Relaxed structures from a DFT study of interstitial Cr at the 90° Shockley partial in Si (Fd-3m)

They can include metastable forms and reference structures, such as a clean host or a free molecule. Learned potentials proposed many of the starting structures, and made any amorphous part.

The defect in the dipole's cell (CrSi576, net moment 5.9 μB), relaxed in r2SCAN:
577
Lattice="18.8602 -18.9094 0.0129 21.0645 18.9094 -0.0214 0 0 15.3992" pbc="T T T"
Si 19.644 -16.15 0.016
Si 21.832 -15.348 0.018
Si 15.073 -12.99 0.013
Si 21.739 -12.991 0.013
Si 17.295 -12.2 0.015
Si 23.924 -12.162 0.012
Si 10.551 -9.862 0.016
Si 17.26 -9.836 0.012
Si 23.896 -9.82 0.009
Si 19.485 -9.053 0.011
Si 19.514 -6.694 0.012
Si 26.12 -6.7 0.001
Si 8.262 -5.882 0.009
Si 15.068 -5.898 0.005
Si 21.74 -5.903 0.009
Si 28.333 -5.935 0.023
Si 28.371 -3.591 0.028
Si 15.167 -3.533 0.005
Si 21.843 -3.546 0.01
Si 3.684 -2.758 0.018
Si 17.437 -2.759 0.005
Si 24.076 -2.752 0.002
Si 17.739 -0.411 0.012
Si 1.088 0.397 0.025
Si 20.267 2.744 0.007
Si 34.015 2.73 0.007
Si 7.343 2.791 0.001
Si 13.75 2.892 0.017
Si 29.329 3.441 0.041
Si 22.514 3.545 0.006
Si 15.96 3.601 0.008
Si 36.231 3.556 0.002
Si 29.365 5.837 0.02
Si 16.02 5.936 0.01
Si 22.624 5.902 0.004
Si 31.61 6.647 -0.003
Si 18.232 6.705 0.003
Si 24.866 6.68 0.007
Si 24.898 9.046 0.003
Si 11.643 9.062 -0.008
Si 18.253 9.051 0.004
Si 13.849 9.822 0.026
Si 20.46 9.844 -0.002
Si 27.132 9.83 0.013
Si 20.427 12.199 -0.007
Si 27.107 12.206 0
Si 22.635 12.993 -0.006
Si 22.541 15.352 -0.01
Si 18.108 16.128 -0.015
Si 3.353 -0.399 0.079
Si 7.633 0.428 0.07
Si 13.826 12.157 0.057
Si 30.584 -2.857 0.155
Si 13.353 0.609 0.263
Si 31.128 -0.616 0.641
Si 11.139 0.615 1.255
Si 33.4 -0.64 1.567
Si 11.722 -3.426 1.805
Si 10.583 2.867 1.76
Si 16.328 -16.144 1.939
Si 18.53 -15.344 1.942
Si 18.424 -12.988 1.937
Si 25.026 -12.959 1.923
Si 13.898 -12.251 1.936
Si 20.631 -12.198 1.936
Si 13.893 -9.86 1.929
Si 20.595 -9.843 1.933
Si 27.186 -9.818 1.908
Si 16.131 -9.062 1.939
Si 29.405 -9.095 1.928
Si 9.432 -9.039 1.942
Si 22.803 -9.044 1.935
Si 29.396 -6.773 1.935
Si 16.164 -6.688 1.941
Si 22.826 -6.695 1.933
Si 9.438 -6.636 1.929
Si 18.408 -5.909 1.937
Si 25.041 -5.913 1.927
Si 11.687 -5.824 1.869
Si 25.123 -3.562 1.93
Si 4.837 -3.535 1.947
Si 18.512 -3.547 1.94
Si 33.759 -2.927 1.913
Si 20.759 -2.753 1.93
Si 14.057 -2.703 1.908
Si 21.038 -0.403 1.912
Si 27.592 -0.442 1.895
Si 23.301 0.394 1.859
Si 37.719 0.405 1.905
Si 23.623 2.739 1.919
Si 4.079 2.761 1.933
Si 16.974 2.752 1.937
Si 32.733 3.391 1.929
Si 19.201 3.543 1.934
Si 25.912 3.496 1.915
Si 6.23 3.608 1.905
Si 12.717 3.727 1.922
Si 32.723 5.808 1.92
Si 19.304 5.897 1.929
Si 25.992 5.871 1.921
Si 12.738 6.035 1.931
Si 14.954 6.735 1.935
Si 21.527 6.695 1.928
Si 8.344 6.768 1.862
Si 28.269 9.032 1.937
Si 14.956 9.063 1.946
Si 21.561 9.055 1.926
Si 17.157 9.84 1.929
Si 23.785 9.845 1.925
Si 17.122 12.182 1.924
Si 23.76 12.21 1.922
Si 19.314 12.981 1.919
Si 25.983 13.009 1.925
Si 19.22 15.33 1.907
Si 21.403 16.141 1.913
Si 21.089 18.5 1.922
Si 31.591 -6.015 2.024
Si 27.341 -2.793 1.953
Si 7.061 -2.706 1.956
Si 14.534 -0.376 2.009
Si 4.483 0.414 1.999
Si 16.751 0.398 1.961
Si 30.382 2.661 2.029
Si 28.251 6.634 1.958
Si 31.568 -3.685 2.086
Si 6.796 -0.339 2.106
Si 29.785 0.36 2.312
Si 11.239 -0.343 3.462
Cr 31.933 -0.563 3.599
Si 34.337 0.367 3.674
Si 9.472 3.683 3.695
Si 26.09 -9.066 3.84
Si 12.776 -9.03 3.846
Si 12.793 -6.632 3.824
Si 24.058 -2.761 3.849
Si 10.662 -2.649 3.753
Si 24.266 -0.408 3.819
Si 36.612 -0.441 3.785
Si 1.107 0.405 3.844
Si 26.472 0.387 3.766
Si 33.997 2.72 3.826
Si 13.692 2.78 3.828
Si 22.527 3.54 3.845
Si 36.223 3.542 3.834
Si 22.635 5.903 3.848
Si 9.452 6.008 3.764
Si 24.879 6.685 3.844
Si 24.915 9.06 3.845
Si 20.418 12.19 3.847
Si 27.15 12.253 3.846
Si 22.624 12.983 3.845
Si 22.523 15.339 3.839
Si 18.121 16.123 3.836
Si 19.651 -16.146 3.868
Si 21.837 -15.341 3.869
Si 15.067 -13.003 3.857
Si 21.736 -12.991 3.862
Si 17.291 -12.212 3.86
Si 23.929 -12.193 3.857
Si 10.549 -9.867 3.862
Si 17.26 -9.848 3.858
Si 23.89 -9.849 3.856
Si 19.485 -9.062 3.858
Si 19.514 -6.704 3.857
Si 26.09 -6.736 3.852
Si 28.308 -6.032 3.858
Si 15.052 -5.872 3.863
Si 21.736 -5.908 3.856
Si 8.325 -5.803 3.863
Si 28.318 -3.718 3.864
Si 21.835 -3.555 3.852
Si 34.825 -3.622 3.874
Si 15.127 -3.496 3.87
Si 8.314 -3.388 3.853
Si 3.658 -2.767 3.863
Si 17.417 -2.746 3.867
Si 3.339 -0.406 3.869
Si 17.725 -0.398 3.922
Si 13.436 0.423 3.9
Si 19.992 0.394 3.872
Si 20.279 2.744 3.855
Si 26.983 2.706 3.877
Si 7.299 2.893 3.856
Si 15.909 3.55 3.858
Si 29.358 5.829 3.913
Si 15.998 5.902 3.859
Si 31.608 6.64 3.852
Si 18.214 6.683 3.853
Si 11.645 6.771 3.852
Si 18.242 9.033 3.85
Si 11.639 9.092 3.86
Si 13.858 9.813 3.878
Si 20.45 9.834 3.851
Si 27.153 9.861 3.854
Si 13.842 12.136 3.912
Si 16.023 12.945 3.859
Si 30.463 -2.859 4.048
Si 29.316 3.431 3.977
Si 7.708 0.603 4.122
Si 29.716 -0.607 4.633
Si 9.912 0.607 5.123
Si 27.541 -0.616 5.569
Si 10.45 2.851 5.627
Si 11.713 -3.435 5.738
Si 33.444 -0.45 5.724
Si 37.708 0.398 5.71
Si 8.359 6.749 5.714
Si 21.112 18.507 5.743
Si 16.303 -16.153 5.785
Si 18.512 -15.356 5.791
Si 18.413 -12.998 5.789
Si 25.025 -12.944 5.796
Si 13.939 -12.207 5.783
Si 20.622 -12.209 5.788
Si 20.583 -9.855 5.786
Si 13.912 -9.831 5.769
Si 27.193 -9.828 5.761
Si 16.147 -9.051 5.781
Si 22.791 -9.063 5.78
Si 29.4 -9.065 5.795
Si 9.431 -9.045 5.788
Si 16.176 -6.684 5.778
Si 22.804 -6.719 5.782
Si 29.394 -6.742 5.805
Si 9.437 -6.645 5.784
Si 25.014 -5.951 5.778
Si 31.601 -6.006 5.846
Si 18.418 -5.909 5.781
Si 11.682 -5.832 5.762
Si 4.822 -3.552 5.779
Si 18.525 -3.552 5.78
Si 25.06 -3.619 5.781
Si 27.27 -2.916 5.779
Si 20.771 -2.754 5.78
Si 33.72 -2.817 5.787
Si 7.031 -2.709 5.769
Si 14.019 -2.697 5.818
Si 21.057 -0.407 5.791
Si 4.322 0.408 5.82
Si 16.592 0.404 5.846
Si 23.289 0.406 5.773
Si 16.963 2.745 5.785
Si 4.082 2.772 5.782
Si 23.601 2.752 5.781
Si 19.197 3.536 5.777
Si 25.87 3.533 5.781
Si 32.852 3.509 5.784
Si 6.239 3.63 5.8
Si 12.664 3.581 5.754
Si 12.707 5.927 5.763
Si 19.302 5.894 5.777
Si 25.977 5.897 5.779
Si 32.782 5.885 5.772
Si 14.92 6.691 5.785
Si 21.529 6.686 5.773
Si 28.23 6.668 5.808
Si 14.939 9.031 5.8
Si 21.561 9.046 5.773
Si 28.262 9.052 5.786
Si 17.148 9.81 5.776
Si 23.785 9.833 5.772
Si 17.125 12.151 5.772
Si 23.755 12.198 5.767
Si 19.31 12.979 5.772
Si 25.975 12.993 5.769
Si 19.223 15.336 5.77
Si 21.408 16.144 5.766
Si 31.585 -3.683 5.912
Si 6.53 -0.374 5.882
Si 14.271 -0.337 5.946
Si 30.623 2.687 5.886
Si 31.2 0.378 6.181
Si 9.818 -0.373 7.309
Si 10.412 -2.681 7.595
Si 26.72 0.355 7.587
Si 34.514 0.387 7.618
Si 9.469 3.675 7.587
Si 9.444 5.998 7.641
Si 19.644 -16.15 7.717
Si 21.832 -15.348 7.718
Si 15.071 -12.994 7.713
Si 21.739 -12.991 7.713
Si 17.293 -12.203 7.715
Si 23.924 -12.161 7.712
Si 10.55 -9.863 7.715
Si 17.259 -9.838 7.712
Si 23.896 -9.82 7.709
Si 12.784 -9.051 7.696
Si 19.484 -9.055 7.711
Si 26.104 -9.039 7.686
Si 12.814 -6.668 7.674
Si 19.511 -6.696 7.711
Si 26.12 -6.699 7.702
Si 8.262 -5.882 7.708
Si 15.068 -5.898 7.705
Si 21.737 -5.905 7.709
Si 28.334 -5.932 7.725
Si 28.376 -3.586 7.737
Si 34.817 -3.648 7.693
Si 8.189 -3.509 7.697
Si 15.167 -3.533 7.704
Si 21.838 -3.548 7.71
Si 3.683 -2.758 7.718
Si 17.438 -2.759 7.705
Si 24.069 -2.755 7.706
Si 17.74 -0.411 7.713
Si 24.416 -0.413 7.651
Si 36.722 -0.416 7.657
Si 1.088 0.397 7.73
Si 19.975 0.396 7.695
Si 20.267 2.744 7.706
Si 27.017 2.708 7.671
Si 34.012 2.72 7.713
Si 7.343 2.791 7.7
Si 13.75 2.891 7.716
Si 29.326 3.438 7.748
Si 22.514 3.544 7.706
Si 15.961 3.6 7.707
Si 36.227 3.551 7.703
Si 29.363 5.835 7.721
Si 16.021 5.936 7.709
Si 22.624 5.902 7.704
Si 31.608 6.647 7.698
Si 11.649 6.738 7.683
Si 18.232 6.705 7.703
Si 24.866 6.68 7.706
Si 24.898 9.046 7.702
Si 11.644 9.061 7.691
Si 18.253 9.051 7.705
Si 13.85 9.821 7.726
Si 20.461 9.844 7.699
Si 27.132 9.83 7.712
Si 20.427 12.199 7.697
Si 27.107 12.205 7.7
Si 16.024 12.927 7.69
Si 22.635 12.992 7.694
Si 22.541 15.351 7.692
Si 18.108 16.129 7.689
Si 3.353 -0.399 7.78
Si 7.633 0.428 7.77
Si 13.827 12.154 7.761
Si 30.592 -2.857 7.862
Si 13.354 0.609 7.962
Si 31.137 -0.617 8.366
Si 11.14 0.615 8.954
Si 33.337 -0.613 9.364
Si 11.722 -3.426 9.505
Si 10.583 2.866 9.459
Si 16.325 -16.146 9.639
Si 18.527 -15.345 9.642
Si 18.423 -12.989 9.637
Si 25.026 -12.959 9.622
Si 13.896 -12.253 9.637
Si 20.63 -12.199 9.636
Si 13.892 -9.861 9.628
Si 20.594 -9.843 9.633
Si 27.185 -9.82 9.608
Si 16.13 -9.063 9.638
Si 29.404 -9.097 9.627
Si 9.432 -9.039 9.641
Si 22.802 -9.043 9.635
Si 29.396 -6.776 9.635
Si 16.163 -6.688 9.641
Si 22.826 -6.694 9.633
Si 9.437 -6.636 9.629
Si 18.408 -5.91 9.638
Si 25.041 -5.91 9.627
Si 11.687 -5.824 9.568
Si 25.127 -3.559 9.63
Si 4.838 -3.535 9.647
Si 18.512 -3.547 9.641
Si 33.746 -2.902 9.627
Si 20.759 -2.753 9.632
Si 14.057 -2.703 9.608
Si 21.036 -0.403 9.618
Si 27.6 -0.43 9.598
Si 23.298 0.395 9.575
Si 37.707 0.402 9.609
Si 23.621 2.741 9.621
Si 4.079 2.76 9.633
Si 16.975 2.752 9.637
Si 32.727 3.391 9.63
Si 19.201 3.542 9.634
Si 25.91 3.499 9.621
Si 6.23 3.608 9.604
Si 12.718 3.727 9.621
Si 32.721 5.806 9.619
Si 19.305 5.896 9.629
Si 25.991 5.873 9.623
Si 12.739 6.035 9.63
Si 14.954 6.735 9.635
Si 21.528 6.694 9.628
Si 8.344 6.767 9.562
Si 28.269 9.031 9.636
Si 14.956 9.062 9.646
Si 21.561 9.054 9.627
Si 17.157 9.84 9.63
Si 23.785 9.845 9.625
Si 17.121 12.183 9.629
Si 23.76 12.209 9.622
Si 19.312 12.985 9.621
Si 25.983 13.008 9.625
Si 19.215 15.336 9.615
Si 21.4 16.141 9.614
Si 21.081 18.5 9.621
Si 31.59 -6.014 9.722
Si 27.344 -2.786 9.661
Si 7.061 -2.706 9.655
Si 14.535 -0.376 9.709
Si 4.484 0.414 9.699
Si 16.752 0.398 9.662
Si 30.38 2.649 9.729
Si 28.25 6.634 9.659
Si 31.571 -3.69 9.795
Si 6.796 -0.34 9.806
Si 29.798 0.345 10.015
Si 11.239 -0.343 11.161
Si 34.255 0.34 11.37
Si 9.473 3.683 11.394
Si 26.087 -9.069 11.54
Si 12.776 -9.03 11.545
Si 12.792 -6.632 11.523
Si 24.063 -2.758 11.55
Si 10.662 -2.649 11.452
Si 24.287 -0.406 11.527
Si 36.567 -0.419 11.481
Si 1.104 0.404 11.541
Si 26.503 0.375 11.487
Si 33.986 2.706 11.524
Si 13.692 2.78 11.527
Si 22.527 3.54 11.548
Si 36.21 3.533 11.533
Si 22.634 5.902 11.548
Si 9.452 6.007 11.464
Si 24.879 6.686 11.546
Si 18.243 9.03 11.549
Si 24.915 9.06 11.546
Si 20.418 12.191 11.546
Si 27.15 12.253 11.545
Si 22.624 12.983 11.544
Si 22.523 15.34 11.538
Si 18.108 16.143 11.536
Si 19.649 -16.147 11.566
Si 21.835 -15.342 11.569
Si 15.064 -13.01 11.556
Si 21.735 -12.992 11.561
Si 17.288 -12.214 11.56
Si 23.927 -12.194 11.557
Si 10.548 -9.867 11.561
Si 23.888 -9.851 11.555
Si 17.26 -9.85 11.558
Si 19.485 -9.062 11.558
Si 19.515 -6.703 11.557
Si 26.087 -6.742 11.551
Si 28.302 -6.04 11.555
Si 15.052 -5.872 11.563
Si 21.738 -5.906 11.556
Si 8.325 -5.803 11.563
Si 28.323 -3.732 11.565
Si 21.839 -3.552 11.553
Si 34.817 -3.616 11.578
Si 15.126 -3.496 11.57
Si 8.314 -3.389 11.553
Si 3.658 -2.767 11.562
Si 17.417 -2.746 11.567
Si 3.337 -0.407 11.567
Si 17.724 -0.398 11.624
Si 13.435 0.423 11.6
Si 19.992 0.394 11.577
Si 20.279 2.744 11.556
Si 26.985 2.702 11.578
Si 7.299 2.892 11.555
Si 15.909 3.55 11.557
Si 29.358 5.827 11.613
Si 15.998 5.902 11.559
Si 31.606 6.64 11.552
Si 18.215 6.681 11.552
Si 11.645 6.771 11.552
Si 11.638 9.091 11.559
Si 13.857 9.813 11.578
Si 20.45 9.835 11.551
Si 27.153 9.861 11.554
Si 13.84 12.136 11.611
Si 16.019 12.951 11.56
Si 30.458 -2.868 11.727
Si 29.318 3.429 11.676
Si 7.708 0.603 11.822
Si 29.898 -0.617 12.223
Si 9.912 0.607 12.823
Si 27.689 -0.611 13.229
Si 10.45 2.851 13.327
Si 11.712 -3.435 13.438
Si 33.408 -0.434 13.398
Si 37.704 0.396 13.396
Si 8.358 6.748 13.414
Si 21.108 18.508 13.438
Si 16.302 -16.154 13.482
Si 18.51 -15.356 13.49
Si 18.414 -12.997 13.488
Si 25.024 -12.945 13.495
Si 13.94 -12.205 13.481
Si 20.623 -12.208 13.487
Si 20.585 -9.853 13.486
Si 13.913 -9.83 13.469
Si 27.193 -9.829 13.46
Si 22.793 -9.06 13.48
Si 29.399 -9.066 13.494
Si 9.431 -9.046 13.488
Si 16.148 -9.05 13.48
Si 16.177 -6.683 13.478
Si 22.81 -6.714 13.482
Si 29.393 -6.744 13.502
Si 9.436 -6.645 13.484
Si 31.598 -6.003 13.544
Si 18.42 -5.909 13.481
Si 25.021 -5.942 13.476
Si 11.682 -5.832 13.462
Si 4.822 -3.552 13.478
Si 18.527 -3.551 13.48
Si 25.078 -3.607 13.479
Si 27.288 -2.893 13.467
Si 20.774 -2.753 13.48
Si 33.702 -2.797 13.48
Si 7.031 -2.709 13.469
Si 14.018 -2.697 13.518
Si 21.064 -0.406 13.493
Si 4.321 0.407 13.518
Si 16.59 0.405 13.546
Si 23.3 0.404 13.476
Si 16.962 2.746 13.485
Si 4.082 2.772 13.481
Si 23.605 2.751 13.482
Si 19.196 3.536 13.477
Si 25.875 3.53 13.482
Si 32.853 3.515 13.477
Si 6.239 3.63 13.499
Si 12.664 3.581 13.454
Si 12.706 5.927 13.462
Si 19.302 5.894 13.477
Si 25.977 5.895 13.48
Si 32.783 5.888 13.471
Si 14.92 6.692 13.485
Si 21.529 6.686 13.473
Si 28.23 6.669 13.507
Si 14.939 9.032 13.499
Si 21.561 9.046 13.472
Si 28.261 9.052 13.486
Si 17.149 9.807 13.474
Si 23.785 9.834 13.472
Si 17.126 12.147 13.466
Si 23.755 12.198 13.467
Si 19.309 12.983 13.469
Si 25.975 12.993 13.468
Si 19.219 15.341 13.461
Si 21.407 16.144 13.464
Si 31.575 -3.68 13.597
Si 6.53 -0.374 13.581
Si 14.269 -0.337 13.646
Si 30.63 2.686 13.583
Si 31.227 0.38 13.854
Si 9.818 -0.373 15.009
Si 26.772 0.336 15.244
Si 34.544 0.409 15.249
Si 10.412 -2.681 15.295
Si 24.449 -0.412 15.345
Si 9.469 3.675 15.287
Si 9.444 5.998 15.341
Si 12.785 -9.051 15.396
Si 26.104 -9.039 15.385
Si 12.814 -6.667 15.374
Si 34.818 -3.655 15.366
Si 8.189 -3.509 15.397
Si 36.737 -0.415 15.354
Si 19.974 0.397 15.393
Si 27.025 2.696 15.369
Si 11.649 6.739 15.383
Si 16.026 12.923 15.382
